Relaxed structures from a DFT study of interstitial Ni in GaN (P63mc)

They can include metastable forms and reference structures, such as a clean host or a free molecule. Learned potentials proposed many of the starting structures, and made any amorphous part.

A periodic cell (Ga150N150Ni, charge +2, net moment 2 μB), relaxed in DD-r2SCAN (18.4% exact exchange):
301
Lattice="15.8551 0 0 -7.9275 13.7309 0 0 0 15.4707" pbc="T T T"
Ga -0.015 1.839 0.018
Ga 6.355 1.839 0.018
Ga 1.554 4.625 0
Ga 4.786 4.625 0
Ga 11.098 4.577 -0.001
Ga -0.002 7.322 -0.001
Ga 6.343 7.322 -0.001
Ga -1.56 10.019 0
Ga 7.901 10.019 0
Ga -4.757 10.053 0.018
Ga 0.056 12.818 0
Ga 3.17 12.818 -0.001
Ga 6.285 12.818 0
Ni 3.17 0 0.872
N 3.17 1.791 1.914
N 9.516 1.832 1.942
N 12.68 1.832 1.942
N -1.589 4.579 1.942
N 1.586 4.57 1.94
N 4.755 4.57 1.94
N 7.93 4.579 1.942
N 11.098 4.577 1.943
N -3.171 7.32 1.942
N -0.002 7.323 1.944
N 3.17 7.321 1.94
N 6.342 7.323 1.944
N 9.512 7.32 1.942
N -1.592 10.074 1.94
N 1.583 10.07 1.94
N 4.757 10.07 1.94
N 7.933 10.074 1.94
N -6.309 12.835 1.914
N -3.206 12.835 1.914
N -0.007 12.818 1.94
N 3.17 12.817 1.944
N 6.348 12.818 1.94
N -0.02 1.842 1.956
N 6.361 1.842 1.956
N -4.757 10.047 1.956
Ga 7.949 0.918 2.59
Ga 11.098 0.917 2.581
Ga 14.247 0.918 2.59
Ga -0.014 3.679 2.59
Ga 3.17 3.681 2.584
Ga 6.354 3.679 2.59
Ga 9.516 3.664 2.581
Ga 12.68 3.664 2.581
Ga -1.587 6.407 2.581
Ga 1.586 6.414 2.582
Ga 4.755 6.414 2.582
Ga 7.928 6.407 2.581
Ga 11.098 6.404 2.581
Ga -3.163 9.134 2.59
Ga 9.503 9.134 2.59
Ga 0.005 9.152 2.582
Ga 3.17 9.154 2.576
Ga 6.336 9.152 2.582
Ga -1.569 11.89 2.584
Ga 1.59 11.896 2.582
Ga 4.751 11.896 2.582
Ga 7.91 11.89 2.584
Ga 1.511 0.958 2.655
Ga 4.83 0.958 2.655
Ga -4.757 11.814 2.655
N 7.927 0.916 4.528
N 11.098 0.916 4.522
N 14.269 0.916 4.528
N -0.001 3.662 4.528
N 3.17 3.651 4.516
N 6.341 3.661 4.528
N 9.512 3.661 4.523
N 12.684 3.661 4.523
N -1.587 6.408 4.522
N 1.585 6.405 4.521
N 4.755 6.405 4.521
N 7.927 6.408 4.522
N 11.098 6.408 4.523
N -3.172 9.154 4.528
N -0.003 9.156 4.521
N 3.17 9.154 4.517
N 6.343 9.156 4.521
N 9.513 9.154 4.528
N -1.595 11.906 4.516
N 1.582 11.901 4.521
N 4.759 11.901 4.521
N 7.936 11.905 4.516
N 1.582 0.917 4.556
N 4.759 0.917 4.556
N -4.757 11.896 4.556
Ga -0.017 1.84 5.184
Ga 3.17 1.837 5.187
Ga 6.358 1.84 5.184
Ga 9.517 1.833 5.162
Ga 12.679 1.833 5.162
Ga -1.591 4.58 5.162
Ga 1.583 4.579 5.163
Ga 4.758 4.579 5.163
Ga 7.931 4.58 5.162
Ga 11.098 4.577 5.16
Ga -3.171 7.318 5.162
Ga -0.002 7.322 5.157
Ga 3.17 7.325 5.156
Ga 6.343 7.322 5.157
Ga 9.512 7.318 5.162
Ga -4.757 10.05 5.184
Ga -1.586 10.067 5.163
Ga 1.586 10.069 5.156
Ga 4.754 10.069 5.156
Ga 7.926 10.067 5.163
Ga -6.348 12.812 5.187
Ga -3.166 12.812 5.187
Ga 0.002 12.816 5.163
Ga 3.17 12.817 5.157
Ga 6.339 12.816 5.163
N 0 1.831 7.117
N 3.17 1.83 7.12
N 6.341 1.831 7.117
N 9.512 1.831 7.104
N 12.684 1.831 7.104
N -1.586 4.577 7.104
N 1.586 4.574 7.104
N 4.754 4.574 7.104
N 7.927 4.577 7.104
N 11.098 4.577 7.102
N -3.172 7.323 7.104
N -0.002 7.323 7.098
N 3.17 7.324 7.096
N 6.343 7.323 7.098
N 9.513 7.323 7.104
N -4.757 10.07 7.117
N -1.588 10.072 7.104
N 1.585 10.069 7.096
N 4.756 10.069 7.096
N 7.928 10.072 7.104
N -6.342 12.816 7.12
N -3.173 12.816 7.12
N -0.004 12.816 7.104
N 3.17 12.817 7.098
N 6.344 12.816 7.104
Ga 7.931 0.916 7.741
Ga 11.098 0.916 7.736
Ga 14.264 0.916 7.741
Ga -0.004 3.665 7.741
Ga 3.17 3.666 7.746
Ga 6.344 3.665 7.741
Ga 9.514 3.662 7.738
Ga 12.682 3.662 7.738
Ga -1.586 6.408 7.736
Ga 1.585 6.411 7.73
Ga 4.756 6.411 7.73
Ga 7.927 6.408 7.736
Ga 11.098 6.406 7.738
Ga -3.17 9.15 7.741
Ga 9.511 9.15 7.741
Ga 0.002 9.153 7.73
Ga 3.17 9.154 7.731
Ga 6.338 9.153 7.73
Ga -1.582 11.898 7.746
Ga 1.587 11.898 7.73
Ga 4.753 11.898 7.73
Ga 7.923 11.898 7.746
Ga 1.582 0.917 7.754
Ga 4.758 0.917 7.754
Ga -4.757 11.897 7.754
N 1.586 0.915 9.702
N 4.755 0.915 9.702
N 7.926 0.919 9.685
N 11.098 0.917 9.68
N 14.269 0.919 9.685
N -0.003 3.66 9.685
N 3.17 3.663 9.692
N 6.344 3.66 9.685
N 9.513 3.662 9.682
N 12.683 3.662 9.682
N -1.587 6.407 9.68
N 1.585 6.411 9.673
N 4.756 6.411 9.673
N 7.928 6.407 9.68
N 11.098 6.407 9.682
N -3.175 9.153 9.685
N 0.002 9.153 9.673
N 3.17 9.154 9.674
N 6.339 9.153 9.673
N 9.515 9.153 9.685
N -4.757 11.902 9.702
N -1.585 11.9 9.692
N 1.587 11.899 9.673
N 4.753 11.899 9.673
N 7.926 11.9 9.692
Ga -0.004 1.833 10.319
Ga 3.17 1.835 10.32
Ga 6.345 1.833 10.319
Ga 9.515 1.833 10.313
Ga 12.681 1.833 10.313
Ga -1.59 4.578 10.313
Ga 1.577 4.585 10.302
Ga 4.764 4.585 10.302
Ga 7.93 4.578 10.313
Ga 11.098 4.577 10.313
Ga -3.172 7.32 10.313
Ga -0.001 7.323 10.306
Ga 3.17 7.325 10.305
Ga 6.342 7.323 10.306
Ga 9.513 7.32 10.313
Ga -4.757 10.065 10.319
Ga -1.583 10.058 10.302
Ga 1.586 10.069 10.305
Ga 4.754 10.069 10.305
Ga 7.924 10.058 10.302
Ga -6.346 12.813 10.32
Ga -3.168 12.813 10.32
Ga 0.011 12.818 10.302
Ga 3.17 12.816 10.306
Ga 6.33 12.818 10.302
N 1.572 4.588 12.247
N 4.769 4.588 12.247
N -1.583 10.053 12.247
N 7.924 10.053 12.247
N 0.015 12.821 12.247
N 6.326 12.821 12.247
N 0.005 1.828 12.276
N 3.17 1.841 12.288
N 6.336 1.828 12.276
N 9.512 1.832 12.26
N 12.684 1.832 12.26
N -1.587 4.576 12.26
N 7.928 4.576 12.26
N 11.098 4.577 12.259
N -3.173 7.323 12.26
N -0.003 7.322 12.251
N 3.17 7.324 12.252
N 6.344 7.322 12.251
N 9.514 7.323 12.26
N -4.757 10.076 12.277
N 1.585 10.069 12.252
N 4.755 10.069 12.252
N -6.351 12.811 12.288
N -3.163 12.811 12.288
N 3.17 12.819 12.251
Ga 3.17 3.709 12.833
Ga -1.545 11.877 12.833
Ga 7.886 11.877 12.833
Ga 1.584 0.916 12.886
Ga 4.756 0.916 12.886
Ga 7.933 0.916 12.889
Ga 11.098 0.916 12.887
Ga 14.262 0.916 12.889
Ga -0.004 3.667 12.889
Ga 6.345 3.667 12.889
Ga 9.515 3.663 12.89
Ga 12.681 3.663 12.89
Ga -1.586 6.408 12.887
Ga 1.582 6.419 12.881
Ga 4.759 6.419 12.881
Ga 7.927 6.408 12.887
Ga 11.098 6.405 12.89
Ga -3.169 9.148 12.889
Ga 0.007 9.146 12.881
Ga 6.333 9.146 12.881
Ga 9.509 9.148 12.889
Ga 3.17 9.154 12.883
Ga -4.757 11.9 12.886
Ga 1.596 11.897 12.881
Ga 4.745 11.897 12.881
N 7.919 0.912 14.84
N 11.098 0.915 14.835
N 14.276 0.912 14.84
N 0.006 3.657 14.84
N 6.335 3.657 14.84
N 9.512 3.661 14.836
N 12.684 3.661 14.836
N 3.17 3.787 14.787
N -1.586 6.408 14.835
N 1.581 6.427 14.829
N 4.76 6.427 14.829
N 7.927 6.408 14.835
N 11.098 6.408 14.836
N 0.014 9.141 14.829
N 6.327 9.141 14.829
N -3.172 9.162 14.84
N 3.17 9.154 14.83
N 9.513 9.162 14.84
N -1.477 11.837 14.787
N 7.818 11.837 14.787
N 1.604 11.894 14.829
N 4.737 11.894 14.829
N 1.618 0.896 14.887
N 4.723 0.896 14.887
N -4.757 11.938 14.887
Ga 3.17 2.049 15.353
Ga -6.531 12.707 15.353
Ga -2.983 12.707 15.353
Ga 9.517 1.836 15.469
Ga 12.679 1.836 15.469
Ga -1.593 4.579 15.469
Ga 7.934 4.579 15.469
Ga -3.174 7.317 15.469
Ga 3.17 7.332 15.466
Ga 9.514 7.317 15.469
Ga 1.592 10.065 15.466
Ga 4.749 10.065 15.466

A periodic cell (Ga150N150Ni, charge +1, net moment 1 μB), relaxed in DD-r2SCAN (18.4% exact exchange):
301
Lattice="15.8551 0 0 -7.9275 13.7309 0 0 0 15.4707" pbc="T T T"
Ga 0 1.831 0
Ga 3.169 1.831 0
Ga 6.339 1.826 0.005
Ga 9.512 1.804 0.028
Ga 12.686 1.825 0.005
Ga -1.581 4.577 0.005
Ga 1.585 4.577 0.001
Ga 4.751 4.577 0.005
Ga 7.917 4.568 0.022
Ga 11.107 4.568 0.022
Ga -3.147 7.339 0.033
Ga 0.005 7.325 0.004
Ga 3.165 7.325 0.004
Ga 6.316 7.339 0.033
Ga 9.512 7.342 0.021
Ga -4.754 10.078 0.007
Ga -1.582 10.073 0.003
Ga 1.585 10.069 0.001
Ga 4.751 10.073 0.003
Ga 7.923 10.078 0.007
Ga -6.343 12.82 0
Ga -3.171 12.817 0.001
Ga -0.001 12.81 0.002
Ga 3.171 12.809 0.002
Ga 6.341 12.817 0.001
N -0.001 1.831 1.942
N 3.17 1.831 1.942
N 6.342 1.831 1.946
N 12.683 1.831 1.946
N -1.586 4.578 1.946
N 1.585 4.578 1.943
N 4.756 4.578 1.946
N 0 7.324 1.945
N 3.169 7.324 1.945
N -4.756 10.071 1.948
N -1.585 10.07 1.945
N 1.585 10.069 1.944
N 4.755 10.07 1.945
N 7.926 10.071 1.948
N -6.343 12.817 1.942
N -3.171 12.816 1.943
N -0.001 12.814 1.944
N 3.17 12.814 1.944
N 6.34 12.816 1.943
N 9.512 1.825 1.959
N 7.926 4.577 1.956
N 11.099 4.577 1.956
N -3.167 7.326 1.962
N 6.337 7.326 1.962
N 9.512 7.326 1.955
Ga 1.585 0.917 2.577
Ga 4.754 0.915 2.578
Ga 7.923 0.909 2.583
Ga 11.102 0.909 2.583
Ga 14.271 0.915 2.578
Ga 0.001 3.661 2.578
Ga 3.168 3.661 2.578
Ga 6.337 3.659 2.584
Ga 9.512 3.658 2.587
Ga 12.688 3.659 2.584
Ga -1.579 6.407 2.586
Ga 1.585 6.407 2.58
Ga 4.749 6.407 2.586
Ga 7.925 6.41 2.587
Ga 11.1 6.41 2.587
Ga -3.169 9.161 2.586
Ga 0 9.154 2.58
Ga 3.169 9.154 2.58
Ga 6.338 9.161 2.586
Ga 9.512 9.161 2.585
Ga -4.757 11.905 2.578
Ga -1.586 11.9 2.579
Ga 1.585 11.898 2.579
Ga 4.756 11.9 2.579
Ga 7.927 11.905 2.578
N 1.585 0.917 4.521
N 4.754 0.915 4.52
N 7.925 0.911 4.523
N 11.1 0.911 4.523
N 14.271 0.915 4.52
N 0.001 3.661 4.521
N 3.169 3.661 4.521
N 6.339 3.66 4.526
N 9.512 3.659 4.528
N 12.686 3.66 4.526
N -1.584 6.408 4.526
N 1.585 6.408 4.523
N 4.753 6.408 4.526
N 7.926 6.409 4.529
N 11.098 6.409 4.529
N -3.17 9.156 4.525
N -0.001 9.154 4.524
N 3.17 9.154 4.523
N 6.34 9.156 4.525
N 9.512 9.158 4.527
N -4.757 11.904 4.52
N -1.587 11.899 4.522
N 1.585 11.899 4.523
N 4.756 11.9 4.522
N 7.927 11.904 4.52
Ga 9.512 1.822 5.15
Ga 0 1.831 5.154
Ga 3.169 1.831 5.154
Ga 6.339 1.826 5.152
Ga 12.685 1.826 5.152
Ga -1.581 4.577 5.153
Ga 1.585 4.577 5.155
Ga 4.751 4.577 5.153
Ga 7.924 4.575 5.152
Ga 11.101 4.575 5.152
Ga -3.167 7.326 5.154
Ga 0.002 7.324 5.158
Ga 3.168 7.324 5.158
Ga 6.337 7.326 5.154
Ga 9.512 7.327 5.155
Ga -4.753 10.076 5.151
Ga -1.584 10.07 5.158
Ga 1.585 10.069 5.156
Ga 4.753 10.07 5.158
Ga 7.923 10.076 5.151
Ga -6.343 12.818 5.154
Ga -3.171 12.816 5.154
Ga -0.001 12.812 5.156
Ga 3.17 12.812 5.156
Ga 6.341 12.816 5.154
N -0.001 1.831 7.099
N 3.17 1.831 7.099
N 6.341 1.824 7.096
N 9.512 1.818 7.092
N 12.684 1.824 7.095
N -1.581 4.579 7.097
N 1.585 4.577 7.099
N 4.75 4.579 7.097
N 7.923 4.573 7.1
N 11.102 4.573 7.1
N -3.167 7.326 7.099
N 0 7.323 7.102
N 3.169 7.323 7.102
N 6.337 7.326 7.098
N 9.512 7.33 7.105
N -4.75 10.077 7.094
N -1.585 10.069 7.102
N 1.585 10.068 7.101
N 4.755 10.069 7.102
N 7.92 10.077 7.094
N -6.343 12.817 7.098
N -3.17 12.816 7.098
N -0.001 12.811 7.1
N 3.17 12.811 7.1
N 6.34 12.816 7.098
Ga 1.585 0.917 7.731
Ga 4.753 0.913 7.73
Ga 7.925 0.909 7.729
Ga 11.1 0.909 7.729
Ga 14.272 0.913 7.73
Ga 9.512 3.647 7.704
Ga 0.003 3.661 7.731
Ga 3.167 3.661 7.731
Ga 6.328 3.652 7.711
Ga 12.697 3.652 7.71
Ga -1.583 6.408 7.732
Ga 1.585 6.407 7.733
Ga 4.752 6.408 7.732
Ga 7.92 6.409 7.712
Ga 11.105 6.409 7.712
Ga -3.17 9.157 7.731
Ga 0 9.154 7.733
Ga 3.169 9.154 7.733
Ga 6.339 9.157 7.731
Ga 9.512 9.178 7.702
Ga -4.756 11.907 7.73
Ga -1.587 11.899 7.732
Ga 1.585 11.897 7.732
Ga 4.757 11.899 7.732
Ga 7.926 11.907 7.73
N 9.512 9.211 9.648
N 1.585 0.918 9.676
N 4.752 0.913 9.676
N 7.923 0.908 9.677
N 11.101 0.908 9.677
N 14.273 0.913 9.675
N 6.313 3.643 9.659
N 9.512 3.633 9.65
N 12.712 3.643 9.659
N 0.003 3.661 9.677
N 3.167 3.661 9.677
N -1.585 6.407 9.68
N 1.585 6.407 9.678
N 4.755 6.407 9.68
N 7.92 6.411 9.668
N 11.104 6.411 9.669
N -3.173 9.155 9.68
N -0.001 9.153 9.679
N 3.17 9.153 9.679
N 6.343 9.156 9.68
N -4.756 11.911 9.675
N -1.588 11.899 9.677
N 1.585 11.897 9.678
N 4.758 11.899 9.677
N 7.925 11.911 9.675
Ga 7.886 4.535 10.234
Ga 11.139 4.534 10.233
Ga 9.512 7.411 10.209
Ga 0.001 1.831 10.31
Ga 3.169 1.831 10.31
Ga 6.335 1.815 10.308
Ga 9.512 1.81 10.302
Ga 12.69 1.815 10.308
Ga -1.573 4.577 10.31
Ga 1.585 4.577 10.311
Ga 4.743 4.577 10.31
Ga -3.164 7.327 10.308
Ga 0.003 7.324 10.31
Ga 3.167 7.324 10.31
Ga 6.333 7.327 10.308
Ga -4.746 10.091 10.309
Ga -1.583 10.07 10.31
Ga 1.585 10.067 10.311
Ga 4.752 10.07 10.31
Ga 7.915 10.091 10.309
Ga -6.343 12.822 10.31
Ga -3.17 12.818 10.31
Ga -0.001 12.807 10.309
Ga 3.171 12.807 10.309
Ga 6.34 12.818 10.31
Ni 9.513 5.56 11.743
N 9.512 7.412 12.246
N -0.001 1.832 12.256
N 3.171 1.832 12.256
N 6.339 1.82 12.255
N 9.512 1.786 12.254
N 12.686 1.82 12.255
N 7.9 4.541 12.261
N 11.125 4.541 12.26
N -1.585 4.577 12.257
N 1.585 4.578 12.256
N 4.754 4.577 12.257
N -3.136 7.343 12.259
N 0.007 7.325 12.255
N 3.163 7.325 12.255
N 6.305 7.343 12.259
N -4.748 10.085 12.256
N -1.58 10.073 12.255
N 1.585 10.067 12.256
N 4.749 10.073 12.255
N 7.918 10.085 12.255
N -6.343 12.82 12.256
N -3.169 12.817 12.255
N -0.001 12.805 12.254
N 3.171 12.805 12.254
N 6.338 12.817 12.255
Ga 1.585 0.919 12.89
Ga 4.75 0.911 12.892
Ga 7.914 0.89 12.895
Ga 11.111 0.89 12.895
Ga 14.275 0.911 12.892
Ga 6.312 3.636 12.9
Ga 12.713 3.635 12.9
Ga 0.005 3.659 12.892
Ga 3.165 3.659 12.892
Ga -1.558 6.407 12.897
Ga 1.585 6.407 12.892
Ga 4.728 6.407 12.897
Ga -3.16 9.179 12.897
Ga 0.003 9.155 12.892
Ga 3.167 9.155 12.892
Ga 6.329 9.179 12.897
Ga 9.512 9.216 12.902
Ga -4.754 11.915 12.893
Ga -1.586 11.9 12.891
Ga 1.585 11.894 12.892
Ga 4.756 11.9 12.891
Ga 7.924 11.915 12.893
Ga 9.512 3.533 12.979
Ga 7.806 6.466 12.997
Ga 11.219 6.466 12.998
N 1.585 0.918 14.834
N 4.756 0.917 14.835
N 7.926 0.913 14.838
N 11.099 0.913 14.838
N 14.269 0.916 14.835
N -0.001 3.662 14.835
N 3.171 3.662 14.835
N 6.341 3.661 14.838
N 12.684 3.661 14.838
N -1.585 6.408 14.84
N 1.585 6.407 14.836
N 4.755 6.408 14.84
N -3.171 9.156 14.84
N -0.001 9.154 14.836
N 3.171 9.154 14.836
N 6.341 9.157 14.84
N 9.512 9.163 14.841
N -4.757 11.904 14.836
N -1.587 11.901 14.835
N 1.585 11.899 14.836
N 4.757 11.901 14.835
N 7.927 11.904 14.836
N 9.512 3.648 14.877
N 7.916 6.415 14.885
N 11.108 6.415 14.885

A periodic cell (Ga150N150Ni), relaxed in DD-r2SCAN (18.4% exact exchange):
301
Lattice="15.8551 0 0 -7.9275 13.7309 0 0 0 15.4707" pbc="T T T"
Ga 0 1.828 0
Ga 3.168 1.828 0
Ga 6.336 1.827 0
Ga 9.51 1.814 0.015
Ga 12.686 1.824 0.003
Ga -1.578 4.576 0.008
Ga 1.586 4.575 0.002
Ga 4.75 4.574 0.001
Ga 7.917 4.572 0.004
Ga 11.106 4.563 0.011
Ga 0.018 7.328 0.008
Ga 3.17 7.325 0.003
Ga 6.324 7.331 0.016
Ga -4.755 10.071 0.004
Ga -1.574 10.081 0.006
Ga 1.59 10.072 0
Ga -6.343 12.815 -0.001
Ga -3.173 12.815 0
Ga 0 12.815 0.002
Ga 6.341 12.814 0.001
Ga -3.112 7.355 0.068
N 0 1.83 1.944
N 3.169 1.829 1.944
N 6.34 1.829 1.944
N 12.685 1.829 1.946
N 1.585 4.577 1.946
N 4.753 4.576 1.944
N 7.924 4.575 1.946
N 3.17 7.325 1.946
N 9.514 7.323 1.94
N -4.753 10.069 1.947
N -1.58 10.074 1.949
N 1.587 10.071 1.945
N 4.755 10.071 1.941
N 7.927 10.069 1.942
N -6.342 12.815 1.943
N -3.171 12.815 1.944
N 0.001 12.815 1.945
N 3.171 12.815 1.943
N 6.341 12.815 1.944
N 9.512 1.825 1.953
N -1.583 4.579 1.95
N 11.1 4.574 1.951
N -3.151 7.334 1.987
N 0.007 7.326 1.95
N 6.336 7.326 1.953
Ga 1.585 0.914 2.578
Ga 4.754 0.914 2.578
Ga 7.924 0.913 2.581
Ga 11.1 0.912 2.58
Ga 14.271 0.914 2.578
Ga 0.002 3.659 2.58
Ga 3.169 3.659 2.578
Ga 6.338 3.659 2.577
Ga 9.511 3.659 2.577
Ga 12.687 3.659 2.581
Ga -1.569 6.405 2.596
Ga 1.589 6.407 2.583
Ga 4.752 6.406 2.58
Ga 7.926 6.408 2.573
Ga 11.102 6.409 2.576
Ga -3.165 9.169 2.594
Ga 0.004 9.157 2.584
Ga 3.172 9.155 2.579
Ga 6.34 9.158 2.578
Ga 9.513 9.154 2.575
Ga -4.758 11.902 2.578
Ga -1.584 11.904 2.581
Ga 1.587 11.901 2.579
Ga 4.756 11.9 2.578
Ga 7.927 11.9 2.576
N 1.584 0.915 4.522
N 4.754 0.914 4.521
N 7.924 0.914 4.522
N 11.099 0.913 4.521
N 14.27 0.915 4.521
N 0.001 3.66 4.522
N 3.168 3.66 4.521
N 6.337 3.659 4.518
N 9.512 3.659 4.518
N 12.687 3.66 4.523
N -1.579 6.407 4.532
N 1.586 6.407 4.525
N 4.752 6.406 4.52
N 7.925 6.408 4.515
N 11.1 6.409 4.519
N -3.168 9.161 4.53
N 0.001 9.155 4.527
N 3.17 9.155 4.522
N 6.339 9.157 4.518
N 9.513 9.157 4.518
N -4.758 11.902 4.52
N -1.586 11.901 4.524
N 1.585 11.901 4.523
N 4.755 11.9 4.521
N 7.927 11.902 4.519
Ga 7.923 4.575 5.144
Ga 11.098 4.576 5.149
Ga 6.337 7.325 5.146
Ga 9.511 7.324 5.146
Ga 7.924 10.071 5.149
Ga -0.001 1.829 5.156
Ga 3.169 1.83 5.156
Ga 6.339 1.829 5.154
Ga 9.512 1.827 5.15
Ga 12.684 1.828 5.153
Ga -1.582 4.575 5.157
Ga 1.585 4.576 5.157
Ga 4.753 4.576 5.154
Ga -3.167 7.326 5.15
Ga 0.004 7.325 5.163
Ga 3.17 7.324 5.157
Ga -4.757 10.073 5.154
Ga -1.583 10.073 5.162
Ga 1.587 10.071 5.158
Ga 4.755 10.07 5.157
Ga -6.344 12.815 5.155
Ga -3.173 12.816 5.157
Ga 0 12.816 5.158
Ga 3.171 12.815 5.157
Ga 6.341 12.815 5.154
N -0.002 1.83 7.1
N 3.168 1.829 7.099
N 6.338 1.827 7.096
N 9.511 1.823 7.091
N 12.683 1.826 7.095
N -1.582 4.578 7.097
N 1.584 4.576 7.1
N 4.751 4.576 7.096
N 7.919 4.572 7.082
N 11.098 4.574 7.09
N -3.165 7.328 7.09
N 0.001 7.325 7.105
N 3.167 7.324 7.099
N 6.331 7.327 7.085
N 9.507 7.326 7.087
N -4.753 10.073 7.093
N -1.584 10.071 7.105
N 1.585 10.07 7.101
N 4.754 10.07 7.1
N 7.92 10.073 7.09
N -6.344 12.815 7.099
N -3.173 12.815 7.1
N -0.001 12.814 7.1
N 3.17 12.815 7.101
N 6.34 12.816 7.098
Ga 1.583 0.914 7.733
Ga 4.753 0.914 7.733
Ga 7.925 0.915 7.731
Ga 11.096 0.916 7.733
Ga 14.268 0.914 7.732
Ga -0.001 3.66 7.735
Ga 3.168 3.66 7.733
Ga 6.335 3.659 7.725
Ga 9.505 3.657 7.713
Ga 12.688 3.658 7.718
Ga -1.586 6.408 7.733
Ga 1.585 6.406 7.734
Ga 4.752 6.407 7.73
Ga 7.914 6.405 7.706
Ga 11.101 6.412 7.71
Ga -3.172 9.155 7.732
Ga 0.001 9.155 7.736
Ga 3.17 9.154 7.734
Ga 6.34 9.154 7.731
Ga 9.51 9.163 7.712
Ga -4.758 11.901 7.734
Ga -1.587 11.902 7.734
Ga 1.585 11.901 7.734
Ga 4.755 11.901 7.733
Ga 7.924 11.9 7.732
N 9.499 3.646 9.648
N 7.895 6.402 9.635
N 11.107 6.42 9.643
N 9.51 9.183 9.645
N 1.582 0.914 9.677
N 4.751 0.912 9.677
N 7.921 0.912 9.675
N 11.096 0.916 9.678
N 14.269 0.914 9.675
N 0 3.66 9.679
N 3.165 3.658 9.676
N 6.327 3.653 9.667
N 12.7 3.653 9.656
N -1.584 6.408 9.68
N 1.583 6.405 9.677
N 4.745 6.405 9.672
N -3.17 9.156 9.68
N 0 9.156 9.681
N 3.169 9.154 9.678
N 6.339 9.154 9.676
N -4.758 11.902 9.678
N -1.588 11.901 9.678
N 1.584 11.901 9.679
N 4.754 11.901 9.677
N 7.923 11.904 9.674
Ga -0.003 1.828 10.31
Ga 3.167 1.828 10.31
Ga 6.336 1.827 10.309
Ga 9.506 1.829 10.308
Ga 12.684 1.829 10.311
Ga -1.585 4.576 10.309
Ga 1.583 4.576 10.311
Ga 4.749 4.575 10.308
Ga 7.914 4.573 10.288
Ga 11.106 4.555 10.263
Ga -3.174 7.323 10.303
Ga 0.003 7.325 10.308
Ga 3.166 7.323 10.309
Ga 6.331 7.32 10.306
Ga 9.478 7.353 10.25
Ga -4.759 10.07 10.307
Ga -1.584 10.072 10.31
Ga 1.586 10.071 10.313
Ga 4.755 10.07 10.31
Ga 7.924 10.073 10.312
Ga -6.346 12.814 10.31
Ga -3.174 12.815 10.311
Ga -0.003 12.814 10.31
Ga 3.17 12.816 10.311
Ga 6.34 12.816 10.31
Ni 9.789 5.687 12.032
N 11.131 4.376 12.215
N 7.867 4.547 12.244
N 9.264 7.472 12.175
N 0 1.827 12.257
N 3.164 1.826 12.255
N 6.326 1.814 12.255
N 9.49 1.781 12.255
N 12.699 1.801 12.256
N -1.575 4.578 12.26
N 1.581 4.576 12.257
N 4.731 4.572 12.255
N 0.03 7.332 12.254
N 3.152 7.328 12.253
N 6.257 7.334 12.251
N -3.054 7.379 12.259
N -4.752 10.07 12.257
N -1.568 10.087 12.256
N 1.588 10.074 12.257
N 4.747 10.076 12.255
N 7.905 10.105 12.256
N -6.345 12.816 12.256
N -3.175 12.811 12.257
N -0.004 12.806 12.255
N 3.169 12.811 12.256
N 6.337 12.816 12.255
Ga 1.583 0.912 12.89
Ga 4.744 0.907 12.891
Ga 7.907 0.894 12.892
Ga 11.1 0.907 12.887
Ga 14.276 0.903 12.892
Ga 6.304 3.641 12.888
Ga 9.48 3.566 12.941
Ga 12.717 3.62 12.899
Ga 0.006 3.654 12.892
Ga 3.158 3.653 12.891
Ga -1.514 6.405 12.902
Ga 1.593 6.405 12.893
Ga 4.713 6.401 12.893
Ga 7.796 6.439 12.939
Ga -3.145 9.201 12.901
Ga 0.009 9.161 12.892
Ga 3.169 9.156 12.889
Ga 6.332 9.164 12.883
Ga 9.49 9.189 12.89
Ga -4.761 11.902 12.89
Ga -1.585 11.908 12.891
Ga 1.585 11.901 12.89
Ga 4.754 11.902 12.888
Ga 7.918 11.913 12.892
Ga 11.377 6.489 13.065
N 1.584 0.913 14.836
N 4.752 0.913 14.836
N 7.923 0.913 14.839
N 11.098 0.916 14.836
N 14.272 0.913 14.838
N 0.002 3.659 14.838
N 3.167 3.657 14.836
N 6.334 3.657 14.835
N 12.693 3.657 14.844
N -1.567 6.41 14.847
N 1.59 6.405 14.838
N 4.749 6.404 14.84
N -3.16 9.163 14.847
N 0.004 9.156 14.839
N 3.171 9.154 14.836
N 6.34 9.154 14.833
N 9.516 9.158 14.837
N -4.757 11.899 14.836
N -1.585 11.905 14.837
N 1.585 11.902 14.836
N 4.756 11.901 14.834
N 7.927 11.902 14.838
N 9.509 3.649 14.866
N 7.91 6.41 14.864
N 11.162 6.431 14.937
Ga 9.511 7.328 15.465
Ga 4.756 10.072 15.467
Ga 7.925 10.07 15.468
Ga 3.172 12.815 15.469
